Relaxed structures from a DFT study of Mo at the Σ5 (310)[001] symmetric tilt grain boundary in fcc Ir

They can include metastable forms and reference structures, such as a clean host or a free molecule. Learned potentials proposed many of the starting structures, and made any amorphous part.

A periodic cell (Ir175Mo), relaxed in r2SCAN with the first 24 atoms held:
176
Lattice="7.69 6.0794 0 -7.69 6.0794 0 0 0 27.5599" pbc="T T T"
Ir -0.961 2.527 0.591
Ir 2.884 2.526 0.591
Ir -0.961 8.606 0.591
Ir 2.884 8.606 0.591
Ir -6.729 6.672 1.089
Ir -2.884 6.672 1.089
Ir 0.961 6.672 1.089
Ir 4.806 6.672 1.089
Ir -4.806 4.866 1.811
Ir -0.961 4.866 1.811
Ir 2.884 4.866 1.811
Ir -0.961 10.945 1.811
Ir -0.961 1.826 25.749
Ir -4.806 7.905 25.749
Ir -0.961 7.905 25.749
Ir 2.884 7.905 25.749
Ir -2.884 3.633 26.471
Ir 0.961 3.632 26.471
Ir -2.884 9.712 26.471
Ir 0.961 9.712 26.471
Ir -4.806 5.566 26.968
Ir -0.961 5.566 26.968
Ir 2.884 5.566 26.968
Ir 6.729 5.566 26.968
Ir -2.883 3.02 2.314
Ir 0.962 3.02 2.313
Ir -2.882 9.098 2.314
Ir 0.963 9.1 2.313
Ir -0.963 1.224 2.913
Ir -4.806 7.305 2.913
Ir -0.962 7.305 2.913
Ir 2.885 7.304 2.913
Ir -6.731 5.453 3.539
Ir -2.886 5.453 3.54
Ir 0.96 5.454 3.538
Ir 4.804 5.45 3.544
Ir -0.963 3.641 4.186
Ir 2.88 3.64 4.186
Ir -0.961 9.72 4.186
Ir 2.881 9.72 4.186
Ir 0.96 1.83 4.753
Ir -2.885 7.91 4.754
Ir 0.96 7.909 4.754
Ir 4.805 7.911 4.754
Ir -4.807 6.079 5.357
Ir -0.963 6.079 5.357
Ir 2.882 6.079 5.356
Ir 6.728 6.079 5.356
Ir -2.886 4.263 5.977
Ir 0.958 4.264 5.977
Ir 4.804 4.266 5.983
Ir 0.961 10.344 5.977
Ir -0.962 2.424 6.603
Ir 2.883 2.422 6.602
Ir -0.964 8.502 6.603
Ir 2.881 8.503 6.603
Ir -6.729 6.71 7.171
Ir -2.886 6.707 7.178
Ir 0.956 6.709 7.17
Ir 4.804 6.71 7.173
Ir -4.808 4.87 7.804
Ir -0.963 4.87 7.804
Ir 2.879 4.869 7.799
Ir -0.961 10.948 7.8
Ir 0.96 3.049 8.421
Ir -2.887 3.055 8.419
Ir -2.887 9.148 8.4
Ir 0.956 9.128 8.422
Ir -0.963 1.222 9.021
Ir -4.808 7.302 9.028
Ir -0.965 7.302 9.029
Ir 2.879 7.301 9.021
Ir -6.744 5.488 9.574
Ir -2.885 5.492 9.596
Ir 0.972 5.487 9.574
Ir 4.804 5.487 9.594
Ir -0.967 3.678 10.239
Ir 2.875 3.675 10.242
Ir -0.959 9.755 10.242
Ir 2.884 9.757 10.239
Ir 0.961 1.829 10.866
Ir -2.888 7.902 10.881
Ir 0.954 7.909 10.866
Ir 4.802 7.877 10.85
Ir -4.793 6.111 11.499
Ir -0.985 6.112 11.499
Ir 2.872 6.112 11.465
Ir 6.732 6.112 11.465
Ir -2.889 4.275 11.96
Ir 0.931 4.279 11.969
Ir 4.801 4.258 11.971
Ir 0.982 10.358 11.969
Ir -0.973 2.457 12.68
Ir 2.888 2.452 12.681
Ir -0.974 8.532 12.681
Ir 2.887 8.536 12.68
Ir -6.73 6.612 13.193
Mo -2.888 6.627 13.2
Ir 0.955 6.612 13.192
Ir 4.802 6.595 13.185
Ir 0.961 3.533 14.369
Ir -2.885 3.563 14.365
Ir -2.885 9.585 14.37
Ir 0.959 9.613 14.369
Ir -4.815 5.466 14.874
Ir -0.958 5.466 14.874
Ir 2.882 5.455 14.861
Ir 6.725 5.455 14.861
Ir 0.955 1.195 15.6
Ir -2.887 7.24 15.601
Ir 0.96 7.275 15.6
Ir 4.802 7.277 15.588
Ir -0.965 3.041 16.094
Ir 2.882 3.035 16.097
Ir -0.966 9.115 16.096
Ir 2.882 9.121 16.094
Ir -2.887 4.837 16.701
Ir 0.972 4.835 16.706
Ir 4.803 4.833 16.687
Ir 0.944 10.914 16.705
Ir -4.818 6.689 17.326
Ir -0.955 6.689 17.326
Ir 2.884 6.692 17.319
Ir 6.723 6.692 17.319
Ir -2.884 2.423 17.968
Ir 0.959 2.424 17.97
Ir -2.885 8.516 17.987
Ir 0.963 8.504 17.97
Ir -4.809 4.238 18.536
Ir -0.963 4.238 18.536
Ir 2.881 4.239 18.534
Ir -0.963 10.318 18.534
Ir -6.735 6.07 19.145
Ir -2.886 6.074 19.142
Ir 0.962 6.07 19.145
Ir 4.803 6.069 19.141
Ir -0.963 1.806 19.758
Ir -4.809 7.886 19.761
Ir -0.96 7.886 19.761
Ir 2.884 7.886 19.758
Ir 0.959 3.648 20.387
Ir -2.886 3.651 20.385
Ir -2.885 9.73 20.382
Ir 0.96 9.728 20.387
Ir -4.808 5.446 20.957
Ir -0.961 5.446 20.957
Ir 2.883 5.444 20.958
Ir 6.728 5.445 20.958
Ir 0.958 1.209 21.584
Ir -2.886 7.29 21.584
Ir 0.961 7.289 21.584
Ir 4.804 7.289 21.582
Ir -0.962 3.026 22.201
Ir 2.883 3.026 22.205
Ir -0.96 9.106 22.205
Ir 2.884 9.105 22.201
Ir -2.884 4.857 22.805
Ir 0.961 4.858 22.806
Ir 4.806 4.855 22.802
Ir 0.961 10.937 22.806
Ir -4.808 6.671 23.374
Ir -0.963 6.671 23.374
Ir 2.883 6.67 23.374
Ir 6.726 6.67 23.374
Ir -2.884 2.404 24.019
Ir 0.96 2.404 24.021
Ir -2.884 8.484 24.021
Ir 0.962 8.484 24.021
Ir -4.805 4.259 24.646
Ir -0.96 4.258 24.646
Ir 2.885 4.259 24.647
Ir -0.961 10.338 24.647
Ir -6.727 6.054 25.245
Ir -2.883 6.054 25.244
Ir 0.962 6.053 25.245
Ir 4.807 6.055 25.246

A slab (Ir175Mo), relaxed in r2SCAN with the first 24 atoms held:
176
Lattice="7.69 6.0794 0 -7.69 6.0794 0 0 0 39.18" pbc="T T F"
Ir -0.961 1.838 17.777
Ir -4.806 7.916 17.777
Ir -0.96 7.917 17.777
Ir 2.884 7.917 17.777
Ir -2.883 3.642 18.5
Ir 0.962 3.641 18.5
Ir -2.883 9.721 18.5
Ir 0.962 9.721 18.5
Ir -4.806 5.579 18.999
Ir -0.961 5.579 18.999
Ir 2.884 5.579 18.999
Ir 6.73 5.579 18.999
Ir -0.961 2.539 20.18
Ir 2.884 2.539 20.18
Ir -0.96 8.618 20.18
Ir 2.884 8.618 20.18
Ir -6.728 6.681 20.678
Ir -2.883 6.681 20.678
Ir 0.962 6.681 20.678
Ir 4.807 6.681 20.678
Ir -4.806 4.878 21.401
Ir -0.961 4.878 21.401
Ir 2.884 4.877 21.401
Ir -0.96 10.957 21.401
Ir -2.888 3.672 6.489
Ir 0.957 3.672 6.49
Ir -2.888 9.752 6.489
Ir 0.957 9.752 6.49
Ir -4.81 5.445 7.029
Ir -0.965 5.445 7.029
Ir 2.88 5.446 7.029
Ir 6.725 5.445 7.029
Ir 0.959 1.214 7.559
Ir -2.886 7.293 7.559
Ir 0.959 7.293 7.559
Ir 4.804 7.293 7.559
Ir -0.965 3.027 8.088
Ir 2.88 3.026 8.088
Ir -0.965 9.106 8.088
Ir 2.88 9.106 8.088
Ir -2.885 4.9 8.759
Ir 0.96 4.9 8.759
Ir 4.805 4.9 8.759
Ir 0.96 10.979 8.759
Ir -4.807 6.736 9.355
Ir -0.962 6.737 9.355
Ir 2.883 6.736 9.355
Ir 6.728 6.736 9.355
Ir -2.885 2.44 9.96
Ir 0.96 2.44 9.96
Ir -2.885 8.519 9.96
Ir 0.96 8.519 9.96
Ir -4.807 4.262 10.563
Ir -0.962 4.262 10.563
Ir 2.883 4.262 10.563
Ir -0.962 10.342 10.563
Ir -6.73 6.092 11.166
Ir -2.885 6.092 11.166
Ir 0.96 6.092 11.166
Ir 4.805 6.092 11.166
Ir -0.963 1.833 11.796
Ir -4.808 7.913 11.796
Ir -0.963 7.913 11.796
Ir 2.882 7.913 11.796
Ir -2.885 3.655 12.393
Ir 0.96 3.655 12.393
Ir -2.885 9.735 12.393
Ir 0.96 9.735 12.393
Ir -4.807 5.466 12.983
Ir -0.961 5.466 12.983
Ir 2.884 5.466 12.983
Ir 6.728 5.466 12.983
Ir 0.96 1.23 13.615
Ir -2.885 7.309 13.615
Ir 0.96 7.309 13.615
Ir 4.805 7.309 13.615
Ir -0.962 3.044 14.23
Ir 2.883 3.044 14.23
Ir -0.962 9.124 14.23
Ir 2.883 9.124 14.23
Ir -2.885 4.872 14.826
Ir 0.96 4.872 14.826
Ir 4.805 4.872 14.826
Ir 0.96 10.952 14.826
Ir -4.806 6.686 15.397
Ir -0.961 6.686 15.397
Ir 2.884 6.686 15.397
Ir 6.729 6.686 15.397
Ir -2.884 2.422 16.051
Ir 0.961 2.422 16.051
Ir -2.884 8.502 16.051
Ir 0.961 8.502 16.051
Ir -4.806 4.273 16.672
Ir -0.961 4.273 16.672
Ir 2.885 4.273 16.672
Ir -0.961 10.353 16.672
Ir -6.729 6.066 17.274
Ir -2.884 6.066 17.274
Ir 0.961 6.066 17.274
Ir 4.806 6.066 17.275
Ir -2.884 3.028 21.905
Ir 0.961 3.027 21.902
Ir -2.884 9.106 21.905
Ir 0.961 9.107 21.903
Ir -0.962 1.233 22.506
Ir -4.807 7.314 22.507
Ir -0.96 7.313 22.507
Ir 2.885 7.312 22.506
Ir -6.729 5.461 23.127
Ir -2.884 5.462 23.126
Ir 0.96 5.461 23.126
Ir 4.806 5.462 23.135
Ir -0.961 3.647 23.78
Ir 2.883 3.646 23.78
Ir -0.961 9.726 23.781
Ir 2.883 9.725 23.78
Ir 0.96 1.832 24.349
Ir 0.96 7.912 24.349
Ir -2.885 7.912 24.352
Ir 4.806 7.913 24.352
Ir -4.807 6.085 24.952
Ir -0.962 6.085 24.951
Ir 2.879 6.083 24.951
Ir 6.731 6.084 24.951
Ir -2.885 4.273 25.563
Ir 0.962 4.266 25.563
Ir 4.806 4.276 25.555
Ir 0.959 10.345 25.564
Ir -0.962 2.428 26.194
Ir 2.882 2.427 26.199
Ir -0.96 8.506 26.199
Ir 2.884 8.507 26.192
Ir -6.741 6.694 26.772
Ir -2.884 6.697 26.786
Ir 0.971 6.694 26.773
Ir 4.805 6.691 26.786
Ir -4.805 4.874 27.383
Ir -0.965 4.874 27.382
Ir 2.878 4.87 27.39
Ir -0.957 10.949 27.39
Ir -2.885 3.043 28.005
Ir 0.963 3.056 28.016
Ir -2.884 9.118 28.011
Ir 0.957 9.135 28.015
Ir -0.959 1.219 28.617
Ir -4.794 7.307 28.622
Ir -0.975 7.308 28.624
Ir 2.879 7.298 28.616
Ir -6.709 5.493 29.212
Ir -2.886 5.498 29.236
Ir 0.94 5.492 29.212
Ir 4.806 5.476 29.214
Ir -0.956 3.698 29.821
Ir 2.911 3.677 29.829
Ir -0.989 9.756 29.829
Ir 2.875 9.776 29.822
Ir 0.962 1.854 30.421
Ir 0.958 7.934 30.421
Ir 4.804 7.945 30.412
Mo -2.887 7.944 30.508
Ir -4.801 6.076 31.071
Ir -0.971 6.074 31.073
Ir 2.894 6.06 31.084
Ir 6.714 6.06 31.086
Ir 0.977 4.245 31.624
Ir -2.886 4.259 31.611
Ir 4.805 4.266 31.599
Ir 0.939 10.324 31.625
Ir -0.957 2.408 32.143
Ir 2.874 8.488 32.144
Ir 2.868 2.398 32.164
Ir -0.952 8.477 32.163
Ir -6.737 6.675 32.683
Ir -2.887 6.72 32.715
Ir 0.965 6.676 32.683
Ir 4.802 6.776 32.709

A slab (Ir175Mo), relaxed in r2SCAN with the first 24 atoms held:
176
Lattice="7.69 6.0794 0 -7.69 6.0794 0 0 0 39.18" pbc="T T F"
Ir -0.961 1.838 17.777
Ir -4.806 7.916 17.777
Ir -0.96 7.917 17.777
Ir 2.884 7.917 17.777
Ir -2.883 3.642 18.5
Ir 0.962 3.641 18.5
Ir -2.883 9.721 18.5
Ir 0.962 9.721 18.5
Ir -4.806 5.579 18.999
Ir -0.961 5.579 18.999
Ir 2.884 5.579 18.999
Ir 6.73 5.579 18.999
Ir -0.961 2.539 20.18
Ir 2.884 2.539 20.18
Ir -0.96 8.618 20.18
Ir 2.884 8.618 20.18
Ir -6.728 6.681 20.678
Ir -2.883 6.681 20.678
Ir 0.962 6.681 20.678
Ir 4.807 6.681 20.678
Ir -4.806 4.878 21.401
Ir -0.961 4.878 21.401
Ir 2.884 4.877 21.401
Ir -0.96 10.957 21.401
Ir -2.888 3.672 6.49
Ir 0.957 3.672 6.49
Ir -2.888 9.751 6.49
Ir 0.957 9.751 6.49
Ir -4.81 5.445 7.03
Ir -0.965 5.445 7.03
Ir 2.88 5.445 7.03
Ir 6.725 5.445 7.03
Ir 0.959 1.214 7.559
Ir -2.886 7.293 7.559
Ir 0.959 7.293 7.559
Ir 4.804 7.293 7.559
Ir -0.965 3.026 8.088
Ir 2.88 3.026 8.089
Ir -0.965 9.105 8.088
Ir 2.88 9.106 8.088
Ir -2.885 4.899 8.76
Ir 0.96 4.899 8.759
Ir 4.805 4.899 8.76
Ir 0.96 10.979 8.76
Ir -4.807 6.736 9.355
Ir -0.962 6.736 9.355
Ir 2.883 6.736 9.355
Ir 6.728 6.736 9.355
Ir -2.885 2.44 9.961
Ir 0.96 2.439 9.961
Ir -2.885 8.519 9.961
Ir 0.96 8.519 9.961
Ir -4.807 4.262 10.563
Ir -0.962 4.262 10.563
Ir 2.883 4.262 10.563
Ir -0.962 10.341 10.563
Ir -6.73 6.092 11.166
Ir -2.885 6.092 11.166
Ir 0.96 6.092 11.166
Ir 4.805 6.092 11.166
Ir -0.963 1.833 11.796
Ir -4.808 7.913 11.796
Ir -0.963 7.912 11.796
Ir 2.882 7.912 11.796
Ir -2.885 3.655 12.393
Ir 0.96 3.655 12.393
Ir -2.885 9.735 12.393
Ir 0.96 9.735 12.393
Ir -4.806 5.466 12.983
Ir -0.961 5.466 12.983
Ir 2.884 5.466 12.983
Ir 6.728 5.466 12.984
Ir 0.96 1.23 13.616
Ir -2.885 7.309 13.616
Ir 0.96 7.309 13.616
Ir 4.805 7.309 13.616
Ir -0.962 3.044 14.23
Ir 2.883 3.044 14.23
Ir -0.962 9.123 14.23
Ir 2.883 9.124 14.23
Ir -2.885 4.872 14.826
Ir 0.96 4.872 14.827
Ir 4.805 4.872 14.827
Ir 0.96 10.951 14.826
Ir -4.806 6.686 15.397
Ir -0.961 6.686 15.398
Ir 2.884 6.686 15.398
Ir 6.729 6.685 15.397
Ir -2.884 2.422 16.051
Ir 0.961 2.422 16.051
Ir -2.884 8.502 16.051
Ir 0.961 8.502 16.051
Ir -4.806 4.273 16.672
Ir -0.961 4.273 16.672
Ir 2.885 4.273 16.672
Ir -0.961 10.352 16.672
Ir -6.729 6.066 17.274
Ir -2.884 6.066 17.275
Ir 0.961 6.066 17.274
Ir 4.806 6.066 17.275
Ir -2.884 3.027 21.904
Ir 0.961 3.027 21.904
Ir -2.884 9.106 21.905
Ir 0.961 9.106 21.905
Ir -0.961 1.235 22.51
Ir -4.806 7.312 22.506
Ir -0.96 7.311 22.506
Ir 2.884 7.311 22.507
Ir -6.73 5.461 23.128
Ir -2.885 5.461 23.127
Ir 0.962 5.462 23.127
Ir 4.807 5.461 23.127
Ir -0.961 3.645 23.778
Ir 2.886 3.647 23.778
Ir -0.961 9.725 23.784
Ir 2.882 9.726 23.778
Ir 0.965 1.832 24.356
Ir -2.884 7.913 24.354
Ir 0.961 7.913 24.354
Ir 4.801 7.911 24.356
Ir -0.962 6.085 24.95
Ir 6.728 6.092 24.936
Ir -4.808 6.08 24.951
Ir 2.885 6.08 24.951
Ir -2.884 4.268 25.558
Ir 0.96 4.269 25.559
Ir 4.808 4.268 25.57
Ir 0.959 10.347 25.571
Ir -0.961 2.42 26.195
Ir 2.873 2.424 26.181
Ir -0.961 8.507 26.198
Ir 2.895 8.503 26.181
Ir -6.729 6.689 26.79
Ir -2.882 6.696 26.787
Ir 0.957 6.696 26.787
Ir 4.805 6.688 26.79
Ir -4.807 4.876 27.386
Ir -0.962 4.858 27.374
Ir 2.882 4.877 27.386
Ir -0.962 10.931 27.407
Ir 0.963 3.049 28.013
Ir -2.889 3.05 28.014
Ir -2.881 9.133 28.022
Ir 0.956 9.133 28.022
Ir -0.962 1.216 28.613
Ir -4.787 7.318 28.61
Ir -0.963 7.315 28.617
Ir 2.864 7.317 28.61
Ir -6.737 5.467 29.22
Ir -2.884 5.484 29.221
Ir 0.959 5.484 29.221
Ir 4.814 5.466 29.22
Ir -0.961 3.698 29.822
Ir 2.884 3.697 29.822
Ir 2.882 9.777 29.823
Mo -0.961 9.759 29.899
Ir 0.96 1.856 30.415
Ir 4.806 7.936 30.414
Ir -2.868 7.951 30.421
Ir 0.943 7.951 30.422
Ir -4.831 6.056 31.088
Ir -0.963 6.073 31.109
Ir 2.902 6.057 31.088
Ir 6.727 6.061 31.06
Ir -2.89 4.253 31.616
Ir 0.963 4.253 31.614
Ir 4.8 4.255 31.629
Ir 0.963 10.334 31.629
Ir 2.876 2.392 32.143
Ir 2.888 8.471 32.143
Ir -0.964 2.427 32.154
Ir -0.964 8.48 32.165
Ir -6.754 6.737 32.698
Ir -2.923 6.693 32.687
Ir 0.995 6.694 32.688
Ir 4.825 6.735 32.697

A slab (Ir175Mo), relaxed in r2SCAN with the first 24 atoms held:
176
Lattice="7.69 6.0794 0 -7.69 6.0794 0 0 0 39.18" pbc="T T F"
Ir -0.961 1.838 17.777
Ir -4.806 7.916 17.777
Ir -0.96 7.917 17.777
Ir 2.884 7.917 17.777
Ir -2.883 3.642 18.5
Ir 0.962 3.641 18.5
Ir -2.883 9.721 18.5
Ir 0.962 9.721 18.5
Ir -4.806 5.579 18.999
Ir -0.961 5.579 18.999
Ir 2.884 5.579 18.999
Ir 6.73 5.579 18.999
Ir -0.961 2.539 20.18
Ir 2.884 2.539 20.18
Ir -0.96 8.618 20.18
Ir 2.884 8.618 20.18
Ir -6.728 6.681 20.678
Ir -2.883 6.681 20.678
Ir 0.962 6.681 20.678
Ir 4.807 6.681 20.678
Ir -4.806 4.878 21.401
Ir -0.961 4.878 21.401
Ir 2.884 4.877 21.401
Ir -0.96 10.957 21.401
Ir -2.888 3.672 6.49
Ir 0.957 3.672 6.49
Ir -2.888 9.751 6.49
Ir 0.957 9.751 6.49
Ir -4.81 5.445 7.03
Ir -0.965 5.445 7.03
Ir 2.88 5.445 7.03
Ir 6.725 5.445 7.03
Ir 0.959 1.213 7.559
Ir -2.886 7.293 7.559
Ir 0.959 7.293 7.559
Ir 4.804 7.293 7.559
Ir -0.965 3.026 8.089
Ir 2.88 3.026 8.089
Ir -0.965 9.105 8.089
Ir 2.88 9.105 8.089
Ir -2.885 4.899 8.76
Ir 0.96 4.899 8.76
Ir 4.805 4.899 8.76
Ir 0.96 10.979 8.76
Ir -4.807 6.736 9.355
Ir -0.962 6.736 9.355
Ir 2.883 6.736 9.355
Ir 6.728 6.736 9.355
Ir -2.885 2.439 9.961
Ir 0.96 2.439 9.961
Ir -2.885 8.519 9.961
Ir 0.96 8.519 9.961
Ir -4.807 4.262 10.563
Ir -0.962 4.262 10.563
Ir 2.883 4.262 10.563
Ir -0.962 10.341 10.563
Ir -6.73 6.092 11.167
Ir -2.885 6.092 11.167
Ir 0.96 6.092 11.167
Ir 4.805 6.092 11.167
Ir -0.963 1.833 11.796
Ir -4.808 7.912 11.796
Ir -0.963 7.912 11.796
Ir 2.882 7.912 11.796
Ir -2.885 3.655 12.394
Ir 0.96 3.655 12.394
Ir -2.885 9.734 12.394
Ir 0.96 9.734 12.393
Ir -4.806 5.466 12.984
Ir -0.961 5.466 12.984
Ir 2.884 5.466 12.984
Ir 6.728 5.466 12.984
Ir 0.96 1.23 13.616
Ir -2.884 7.309 13.616
Ir 0.96 7.309 13.616
Ir 4.805 7.309 13.616
Ir -0.962 3.044 14.23
Ir 2.883 3.044 14.23
Ir -0.962 9.123 14.23
Ir 2.883 9.123 14.23
Ir -2.885 4.872 14.826
Ir 0.96 4.872 14.827
Ir 4.805 4.872 14.827
Ir 0.96 10.951 14.827
Ir -4.806 6.686 15.398
Ir -0.961 6.685 15.398
Ir 2.884 6.685 15.398
Ir 6.729 6.685 15.398
Ir -2.884 2.422 16.051
Ir 0.961 2.422 16.051
Ir -2.884 8.502 16.052
Ir 0.961 8.502 16.051
Ir -4.806 4.273 16.672
Ir -0.96 4.273 16.672
Ir 2.885 4.273 16.672
Ir -0.961 10.352 16.672
Ir -6.728 6.066 17.274
Ir -2.884 6.066 17.275
Ir 0.961 6.066 17.275
Ir 4.806 6.066 17.275
Ir -2.884 3.027 21.905
Ir 0.961 3.027 21.906
Ir -2.885 9.105 21.902
Ir 0.963 9.106 21.902
Ir -0.961 1.235 22.508
Ir -4.805 7.313 22.504
Ir -0.961 7.313 22.506
Ir 2.884 7.313 22.504
Ir -6.729 5.462 23.126
Ir -2.884 5.463 23.128
Ir 0.961 5.462 23.128
Ir 4.806 5.462 23.125
Ir -0.962 3.645 23.78
Ir 2.885 3.644 23.781
Ir -0.961 9.726 23.78
Ir 2.883 9.724 23.781
Ir 0.962 1.831 24.352
Ir -2.884 7.911 24.352
Ir 0.959 7.91 24.353
Ir 4.803 7.911 24.351
Ir -4.805 6.083 24.947
Ir -0.962 6.082 24.95
Ir 2.881 6.082 24.946
Ir 6.728 6.083 24.946
Ir -2.884 4.268 25.563
Ir 0.961 4.269 25.563
Ir 4.803 4.268 25.566
Ir 0.963 10.348 25.566
Ir -0.961 2.424 26.195
Ir 2.889 2.421 26.196
Ir -0.962 8.516 26.178
Ir 2.879 8.5 26.196
Ir -6.726 6.694 26.783
Ir -2.879 6.694 26.791
Ir 0.955 6.694 26.791
Ir 4.801 6.694 26.782
Ir -4.817 4.868 27.376
Ir -0.962 4.867 27.385
Ir 2.892 4.868 27.377
Ir -0.962 10.951 27.387
Ir -2.886 3.048 28.007
Ir 0.961 3.048 28.007
Ir -2.879 9.124 28.017
Ir 0.953 9.125 28.016
Ir -0.962 1.203 28.602
Ir -4.804 7.301 28.621
Ir -0.962 7.278 28.64
Ir 2.88 7.302 28.62
Ir -6.725 5.472 29.219
Ir -2.873 5.478 29.219
Ir 0.948 5.477 29.22
Ir 4.8 5.473 29.219
Ir -0.962 3.704 29.825
Ir 2.87 3.7 29.812
Ir -0.962 9.772 29.836
Ir 2.896 9.778 29.813
Ir 0.961 1.857 30.412
Ir -2.868 7.927 30.425
Ir 0.942 7.926 30.425
Ir 4.803 7.937 30.413
Ir -4.789 6.051 31.11
Ir 2.861 6.051 31.11
Ir 6.725 6.069 31.083
Mo -0.965 6.106 31.152
Ir -2.874 4.247 31.609
Ir 0.945 4.247 31.61
Ir 4.786 4.255 31.617
Ir 0.977 10.335 31.618
Ir -0.964 2.41 32.14
Ir 2.888 2.403 32.143
Ir 2.873 8.482 32.144
Ir -0.963 8.525 32.169
Ir -6.727 6.713 32.681
Ir -2.839 6.682 32.699
Ir 0.911 6.681 32.699
Ir 4.797 6.713 32.681
